Relaxed structures: amorphous C48Si28N24 at 2.701 g/cm³

A learned potential made each cell by melting and quenching, and DFT then relaxed it at 0 K.

A cell of the glass, at a fixed density (48 C, 24 N and 28 Si atoms), relaxed in r2SCAN+rVV10:
100
Lattice="10.1464 0 0 0 10.1464 0 0 0 10.1464" pbc="T T T"
C 4.031 1.948 0.101
Si 2.613 8.149 0.189
N 9.077 2.684 0.311
C 4.341 0.548 0.439
N 8.259 8.12 0.418
C 1.366 0.821 0.55
C 4.877 2.946 0.598
C 6.277 2.936 0.662
C 1.388 3.318 0.677
C 2.003 4.516 0.654
C 4.423 4.396 0.861
Si 6.87 7.189 0.962
C 1.13 9.574 0.972
Si 7.621 9.652 0.993
C 1.38 2 1.361
C 3.137 4.681 1.544
N 6.264 8.786 1.677
Si 6.023 4.329 1.823
C 2.912 7.745 1.947
Si 9.011 2.263 1.961
N 7.073 5.739 1.985
N 8.2 0.662 2.138
Si 4.869 9.766 2.07
C 0.893 9.457 2.51
C 0.663 1.915 2.693
C 1.767 7.183 2.71
N 3.75 8.48 2.727
C 2.899 5.044 2.818
N 8.026 3.278 3.02
C 1.674 5.821 3.083
C 0.553 0.479 3.188
N 4.773 0.804 3.316
Si 7.975 5.048 3.321
C 1.091 8.287 3.342
N 5.332 3.805 3.394
Si 8.206 0.626 3.859
C 0.69 5.333 3.919
Si 5.531 2.228 4.011
C 0.825 2.717 4.032
Si 4.183 4.886 4.09
C 9.468 5.803 4.084
C 7.519 2.342 4.154
N 4.965 6.422 4.191
Si 3.99 7.782 4.404
C 10.132 0.555 4.559
C 0.766 4.055 4.615
Si 3.95 0.4 4.915
N 7.783 9.481 4.885
C 0.486 1.838 5.046
C 7.377 5.312 5.081
C 8.756 5.99 5.237
N 4.838 9.086 5.157
Si 1.481 8.311 5.268
N 4.553 1.923 5.461
C 7.763 2.833 5.541
Si 6.121 6.564 5.468
N 2.739 7.163 5.538
N 3.635 4.51 5.721
Si 6.435 8.762 5.694
Si 9.305 9.532 5.8
C 2.293 9.948 5.79
C 7.475 4.107 5.95
C 0.576 3.942 6.057
N 0.053 8.12 6.269
C 0.511 2.453 6.402
Si 3.552 2.916 6.44
Si 3.5 5.996 6.682
Si 9.587 6.538 6.785
Si 8.769 2.044 6.927
N 5.096 6.635 6.898
C 1.888 0.382 6.99
C 0.446 4.942 7.047
C 1.9 1.929 7.098
N 8.804 0.327 7.164
N 6.471 8.967 7.45
Si 7.078 4.262 7.761
C 4.256 3.08 8.149
N 7.937 2.807 8.223
Si 5.454 7.741 8.201
C 5.385 3.897 8.302
C 8.509 6.829 8.343
Si 7.827 9.609 8.298
C 1.327 10.002 8.328
N 0.519 4.618 8.448
N 3.207 5.704 8.406
C 1.979 2.11 8.604
C 7.419 6.003 8.589
C 3.359 2.458 9.064
C 8.742 8.133 9.124
C 1.523 0.888 9.239
C 4.043 8.523 9.178
Si 4.736 5.253 9.324
Si 1.714 5.587 9.286
Si 0.314 3.146 9.39
C 6.201 6.547 9.442
Si 0.424 8.665 9.403
N 1.33 7.214 9.643
N 7.499 0.428 9.677
C 4.214 9.691 9.739
Si 7.579 2.159 9.77

A cell of the glass, at a fixed density (48 C, 24 N and 28 Si atoms), relaxed in r2SCAN+rVV10:
100
Lattice="10.1464 0 0 0 10.1464 0 0 0 10.1464" pbc="T T T"
C 2.794 7.758 0.026
N 5.07 3.121 0.107
C 0.421 7.482 0.079
C 8.868 9.855 0.119
C 2.623 1.204 0.197
C 2.974 10.042 0.154
C 8.539 1.041 0.422
Si 1.16 3.565 0.542
N 2.485 4.713 0.605
N 4.98 5.866 0.622
C 3.543 8.898 0.591
Si 6.372 2.093 0.671
C 1.636 7.325 0.739
Si 4.144 4.356 0.943
C 9.298 7.489 0.939
Si 5.384 9.09 0.935
C 2.053 2.104 1.034
C 9.303 9.01 1.131
N 5.713 0.596 1.309
Si 6.326 6.459 1.512
Si 8.469 4.266 1.622
C 8.606 1.519 1.74
Si 1.596 5.775 1.677
C 0.169 4.461 1.862
C 7.678 2.653 2.12
N 5.905 7.982 2.207
C 9.852 9.64 2.31
N 7.349 5.388 2.42
C 9.173 7.031 2.477
Si 2.765 2.369 2.643
N 4.038 3.639 2.556
C 9.364 0.807 2.678
Si 5.068 0.644 2.935
N 3.363 0.84 3.08
C 8.23 6.273 3.089
C 0.363 8.91 3.327
N 1.956 5.742 3.368
Si 0.807 4.398 3.623
C 9.927 7.683 3.567
Si 5.15 8.64 3.642
C 7.331 2.539 3.655
N 1.617 2.868 3.846
N 3.409 8.383 3.863
C 6.113 1.712 3.953
C 9.324 1.1 4.087
Si 4.627 4.174 4.078
N 4.693 5.93 4.205
Si 3.062 6.713 4.257
Si 2.673 9.936 4.317
C 6.127 3.116 4.436
C 0.851 9.462 4.646
C 8.409 2.095 4.698
N 9.725 4.643 4.835
Si 8.608 6.01 4.897
C 9.806 7.384 4.931
C 9.953 0.318 5.013
Si 2.291 2.541 5.389
N 3.555 3.757 5.415
C 5.731 8.364 5.414
C 6.155 1.93 5.472
N 3.118 0.965 5.617
Si 5.6 6.555 5.574
C 7.559 1.545 5.831
N 7.105 5.689 5.791
C 0.526 8.283 5.806
Si 9.446 3.34 5.915
C 2.719 6.856 6.061
C 9.375 0.113 6.303
Si 4.753 0.911 6.276
C 5.555 9.324 6.381
N 0.919 2.802 6.458
C 1.661 7.551 6.618
C 8.189 0.82 6.823
C 3.89 6.348 6.846
C 9.82 9.067 6.815
Si 3.962 4.451 6.927
N 8.499 3.911 7.337
Si 7.043 4.89 7.337
N 5.533 4.024 7.567
Si 1.577 2.62 8.049
C 4.653 1.035 8.143
N 3.123 3.469 8.085
C 1.559 7.573 8.072
C 3.969 6.876 8.192
C 9.543 8.721 8.177
Si 5.934 9.74 8.206
C 7.746 0.471 8.266
Si 2.721 0.609 8.503
N 6.964 6.228 8.486
Si 4.711 2.821 8.605
C 2.814 7.404 8.779
C 0.389 7.878 8.824
C 8.684 9.581 8.883
Si 8.816 3.363 8.959
N 0.397 3.216 9.166
Si 5.489 6.78 9.252
C 7.797 1.719 9.448
N 5.857 8.531 9.521
Si 7.901 6.347 9.992
N 8.322 4.612 10.075

A cell of the glass, at a fixed density (48 C, 24 N and 28 Si atoms), relaxed in r2SCAN+rVV10:
100
Lattice="10.1464 0 0 0 10.1464 0 0 0 10.1464" pbc="T T T"
N 1.937 4.723 0.014
C 0.548 2.197 0.123
Si 3.549 4.076 0.316
C 4.589 8.424 0.417
N 7.745 9.82 0.613
C 9.392 5.431 0.844
C 9.103 3.96 0.916
Si 9.146 8.855 0.974
C 6.637 2.122 1.079
Si 1.16 5.599 1.281
C 2.139 7.244 1.257
N 6.454 5.811 1.553
N 0.44 9.684 1.599
Si 0.708 1.38 1.789
Si 8.177 2.784 1.84
C 6.927 9.979 1.787
C 6.247 1.005 1.938
N 3.881 4.327 2.045
Si 8.184 6.15 2.026
Si 3.86 7.828 2.07
N 8.447 7.838 2.188
Si 1.489 8.53 2.359
N 9.319 1.649 2.522
Si 5.015 5.613 2.581
N 3.006 9.306 2.708
N 2.13 1.955 2.763
N 1.285 4.901 2.868
Si 2.58 3.714 3.126
C 5.893 1.391 3.291
Si 7.479 8.754 3.277
Si 3.141 0.69 3.575
N 8.671 5.599 3.61
N 0.702 7.655 3.676
Si 0.294 5.839 3.948
Si 8.678 1.237 4.018
C 4.735 1.437 4.001
C 7.013 1.886 4.022
C 5.556 5.375 4.342
N 8.644 9.598 4.462
Si 0.174 9.024 4.647
Si 7.359 5.895 4.673
N 3.082 3.995 4.801
C 6.805 7.758 4.762
C 1.19 0.389 5.005
N 3.949 8.322 5.116
C 6.551 2.131 5.322
Si 4.793 3.957 5.308
Si 5.118 7.101 5.289
C 2.606 0.182 5.374
C 5.08 1.976 5.36
C 9.524 1.958 5.402
N 0.546 5.168 5.545
C 0.712 1.544 5.562
C 2.906 8.874 5.611
Si 1.898 4.104 6.063
Si 7.861 8.556 6.092
N 7.876 5.388 6.239
C 0.539 8.276 6.259
C 7.337 2.276 6.46
C 8.778 2.316 6.5
C 9.454 7.666 6.519
C 1.927 8.222 6.544
C 1.582 2.189 6.598
C 2.934 1.122 6.685
C 4.422 1.633 6.655
Si 9.52 5.835 6.657
N 5.266 4.336 6.936
C 5.189 6.786 7.113
Si 6.582 5.472 7.335
N 2.556 4.924 7.46
C 6.639 2.224 7.643
N 7.009 8.987 7.601
C 5.236 1.838 7.791
C 0.713 2.192 7.843
C 9.456 2.368 7.759
Si 4.182 5.35 7.811
C 2.426 8.165 7.84
Si 5.318 8.391 7.964
C 3.005 0.488 8.111
N 9.989 5.429 8.243
C 3.485 9.208 8.372
Si 1.507 5.54 8.688
C 7.27 2.506 8.859
C 8.683 2.606 8.928
N 7.272 5.718 8.913
C 1.947 7.347 8.886
C 2.7 1.523 9.115
C 1.293 1.968 9.1
C 5.02 1.96 9.241
Si 8.908 6.176 9.377
Si 7.412 8.794 9.362
N 4.565 5.223 9.546
N 8.921 7.931 9.618
C 3.714 2.241 9.77
C 5.763 8.007 9.757
C 3.468 8.797 9.844
C 6.298 2.27 9.888
Si 6 6.129 10.031
C 9.424 2.888 10.106
C 2.395 7.85 10.106

A cell of the glass, at a fixed density (48 C, 24 N and 28 Si atoms), relaxed in r2SCAN+rVV10:
100
Lattice="10.1464 0 0 0 10.1464 0 0 0 10.1464" pbc="T T T"
C 0.023 3.972 0.06
C 7.831 2.897 0.411
C 3.808 3.976 0.37
Si 1.613 8.43 0.493
C 1.39 3.817 0.612
N 7.295 7.946 0.563
C 3.669 0.314 0.731
C 5.728 1.471 0.872
C 9.02 3.479 0.86
N 4.533 7.406 1.046
N 6.187 5.267 1.052
Si 8.853 8.394 1.101
C 9.863 0.834 1.314
N 9.044 10.127 1.317
C 6.807 2.338 1.434
C 2.676 9.765 1.36
C 4.833 0.535 1.53
Si 6.174 6.94 1.463
C 3.955 3.751 1.753
N 1.699 7.354 1.867
C 1.585 3.675 2.023
Si 5.72 3.987 2.129
C 9.274 3.383 2.266
Si 3.383 7.557 2.341
C 2.865 3.57 2.627
N 9.029 7.54 2.558
C 3.244 9.465 2.739
C 7.377 1.945 2.775
C 0.407 3.469 2.778
C 4.595 10.098 2.77
Si 0.485 7.599 3.129
C 8.502 2.602 3.186
N 6.39 7.078 3.164
C 6.87 0.714 3.383
C 5.419 0.669 3.672
N 3.712 6.558 3.702
C 7.692 9.801 3.727
N 5.675 4.404 3.817
Si 7.781 7.912 3.792
N 0.508 9.245 3.78
N 0.452 2.9 4.007
N 3.047 3.346 4.063
Si 5.32 6.101 4.129
Si 2.127 9.589 4.237
Si 9.344 0.208 4.329
C 9.348 2.262 4.364
N 0.922 6.532 4.391
C 4.971 1.511 4.673
Si 4.707 3.301 4.768
Si 1.795 2.504 4.956
Si 2.555 6.821 5
N 1.828 0.801 5.197
C 8.565 7.398 5.445
N 2.811 8.51 5.388
Si 9.942 6.133 5.702
C 5.897 6.29 5.841
N 9.142 0.199 6.064
Si 4.409 0.78 6.208
Si 9.25 3.024 6.322
C 8.676 4.763 6.298
C 6.375 7.486 6.284
Si 0.626 0.642 6.516
C 2.477 5.872 6.487
C 3.596 9.149 6.486
C 4.936 3.815 6.578
Si 6.672 4.771 6.58
C 7.836 7.491 6.589
C 0.964 2.549 6.709
N 6.05 0.216 6.803
C 1.177 5.693 6.992
Si 5.348 8.799 6.996
Si 7.762 0.548 7.157
N 8.137 2.218 7.428
C 3.477 1.957 7.457
Si 3.691 5.04 7.49
C 2.142 2.804 7.561
C 4.726 2.77 7.651
N 0.838 9.533 7.682
C 8.418 7.331 7.966
Si 2.516 9.392 8.039
C 1.069 4.889 8.178
Si 8.603 5.467 8.162
C 2.277 4.019 8.431
C 6.943 4.767 8.435
Si 9.611 8.748 8.439
C 3.146 0.927 8.509
N 8.126 9.752 8.573
C 5.582 2.473 8.7
N 5.492 8.398 8.685
Si 7.326 3.002 8.762
N 4.424 5.939 8.768
C 10.081 4.7 8.991
Si 7.161 8.361 9.049
N 2.662 8.167 9.248
Si 4.224 7.482 9.48
C 3.889 0.97 9.646
Si 5.421 4.825 9.657
C 5.132 1.661 9.761
C 2.54 3.905 9.924
N 10.13 8.298 10.057

A cell of the glass, at a fixed density (48 C, 24 N and 28 Si atoms), relaxed in r2SCAN+rVV10:
100
Lattice="10.1464 0 0 0 10.1464 0 0 0 10.1464" pbc="T T T"
N 9.026 6.05 0.046
Si 7.341 6.365 0.189
C 0.619 8.494 0.227
C 1.939 8.804 0.329
C 9.385 0.353 0.366
C 0.215 3.7 0.814
C 6.206 3.778 0.751
Si 5.619 8.53 0.809
C 1.607 6.082 0.892
Si 10.115 6.871 1.045
C 7.713 1.688 1.115
N 7.14 7.738 1.149
C 6.602 5.018 1.152
Si 5.291 1.221 1.503
Si 2.581 7.48 1.516
C 6.663 2.642 1.619
Si 2.253 1.476 1.734
C 9.715 0.672 1.753
C 4.364 7.539 1.817
N 5.923 9.827 1.921
C 0.388 3.669 2.125
C 8.561 1.393 2.21
C 0.834 0.531 2.381
N 3.835 1.213 2.445
C 1.74 3.127 2.42
C 6.997 5.34 2.503
N 9.378 7.027 2.636
Si 7.682 7.086 2.753
C 7.18 3.014 2.969
N 1.66 7.833 2.97
C 4.879 7.454 3.093
C 8.237 2.185 3.348
C 2.25 3.842 3.467
C 6.975 4.359 3.454
Si 6.002 8.991 3.491
Si 1.238 9.459 3.592
Si 0.524 6.817 3.821
Si 0.544 4.396 3.996
Si 3.973 0.657 4.101
C 4.496 6.465 4.141
N 7.311 8.063 4.152
Si 3.816 3.646 4.305
N 2.739 9.691 4.495
N 5.555 0.058 4.605
C 5.079 5.152 4.662
C 6.541 4.863 4.769
N 3.843 2.087 4.972
Si 8.959 2.071 5.024
C 3.489 6.776 5.013
C 0.014 9.618 5.039
N 9.708 0.658 5.242
N 10.035 3.445 5.429
Si 2.712 8.298 5.515
C 0.952 7.496 5.647
C 4.194 4.748 5.834
C 7.531 5.054 5.812
Si 7.36 7.746 5.919
N 7.475 2.07 6.005
C 3.19 5.759 5.97
Si 6.482 0.608 6.053
C 8.431 6.088 6.106
C 0.223 8.708 6.077
C 0.915 6.392 6.63
Si 3.975 1.981 6.672
C 4.63 3.69 6.777
N 5.802 7.282 6.76
C 7.54 9.39 6.767
Si 7.321 3.49 6.948
C 2.139 5.702 6.941
C 9.733 5.842 7.026
Si 10.072 3.928 7.146
N 3.269 8.721 7.117
N 5.234 0.93 7.211
N 2.533 1.384 7.408
C 0.391 9.111 7.472
C 5.725 3.986 7.714
Si 5.795 5.857 7.825
Si 4.601 7.966 7.92
Si 2.161 9.839 7.862
C 8.164 9.751 7.967
N 8.576 3.808 8.051
C 9.521 9.341 8.365
N 0.924 3.389 8.516
Si 2.963 5.237 8.621
Si 8.741 5.495 8.583
N 4.307 6.359 8.613
N 7.186 6.214 8.685
Si 5.695 0.449 8.798
Si 2.319 2.413 8.794
C 7.523 0.524 8.903
N 3.516 3.633 9.159
N 5.214 8.956 9.271
Si 5.18 3.261 9.437
C 2.291 10.004 9.703
C 0.783 4.111 9.796
C 9.884 9.483 9.763
N 5.092 1.559 9.945
C 1.678 5.275 9.956
C 8.128 0.958 10.088
C 2.309 1.155 10.105

A cell of the glass, at a fixed density (48 C, 24 N and 28 Si atoms), relaxed in r2SCAN+rVV10:
100
Lattice="10.1464 0 0 0 10.1464 0 0 0 10.1464" pbc="T T T"
Si 3.623 3.11 0.023
C 9.615 1.703 0.055
C 8.341 2.179 0.121
C 0.256 6.938 0.123
Si 2.603 0.237 0.239
C 0.987 4.022 0.286
Si 4.251 6.154 0.306
Si 6.675 1.468 0.447
C 9.302 7.934 0.436
N 4.631 4.472 0.549
C 6.632 9.681 0.707
N 7.408 4.635 0.885
N 3.283 1.69 0.961
C 2.579 6.277 1.138
C 1.276 6.633 1.123
Si 4.946 8.915 1.099
N 1.347 10.082 1.401
N 5.074 7.214 1.506
Si 0.027 1.107 1.647
Si 5.912 3.999 1.59
N 5.775 2.265 1.703
Si 0.132 8.954 1.717
C 8.593 7.513 1.829
Si 8.271 5.664 1.992
Si 0.938 3.877 2.192
Si 4.323 1.408 2.307
Si 7.636 9.236 2.283
N 9.121 10.104 2.321
N 9.932 5.183 2.44
N 4.361 9.819 2.406
C 0.63 6.397 2.491
C 2.932 5.799 2.586
N 0.141 2.437 2.674
C 2.625 4.298 2.763
C 9.881 7.543 2.767
Si 4.644 6.469 3.027
C 5.818 4.887 3.297
C 7.121 5.464 3.405
C 1.85 6.393 3.43
N 6.677 9.446 3.722
N 3.92 1.888 3.898
Si 4.947 9.216 3.929
N 7.753 1.855 4.127
Si 9.353 2.104 4.108
Si 3.511 3.554 4.146
C 9.545 7.457 4.162
N 4.556 7.587 4.356
C 5.23 4.277 4.511
C 7.77 5.51 4.618
C 1.874 6.93 4.69
C 8.915 6.277 4.763
Si 7.144 0.528 4.919
C 9.983 8.439 5.136
Si 4.177 0.782 5.258
C 0.577 7.229 5.261
N 0.134 2.026 5.389
N 2.516 3.65 5.533
C 6.045 4.149 5.652
C 7.383 4.683 5.691
Si 3.388 7.34 5.689
C 9.735 6.213 5.862
N 5.756 0.883 6.042
Si 1.592 2.297 5.991
C 9.508 9.261 6.053
N 2.692 0.927 6.161
C 8.142 9.73 6.207
N 3.887 5.938 6.525
Si 3.071 4.485 6.88
C 8.162 4.7 6.873
C 5.656 3.793 7.021
C 9.219 5.643 7.002
Si 7.076 8.066 7.058
N 3.282 8.557 7.105
C 0.221 9.747 7.065
Si 2.088 9.883 7.269
C 8.219 0.498 7.357
Si 5.4 6.023 7.446
C 4.385 3.441 7.596
Si 6.413 0.707 7.655
N 1.197 2.846 7.682
C 9.56 0.519 7.775
C 6.644 3.225 7.947
C 7.846 3.868 7.992
C 1.839 3.89 8.166
C 9.228 6.403 8.236
C 8.389 7.49 8.294
C 6.159 9.108 8.378
Si 4.382 8.429 8.524
Si 0.523 1.569 8.742
C 4.541 2.616 8.673
C 5.982 2.164 8.809
N 1.93 0.54 8.854
N 4.669 6.726 8.906
C 10.036 5.98 9.316
C 8.263 8.22 9.517
C 2.042 3.867 9.604
C 7.093 8.983 9.615
Si 8.338 3.906 9.73
C 10.018 4.661 9.803
N 3.765 9.134 9.994
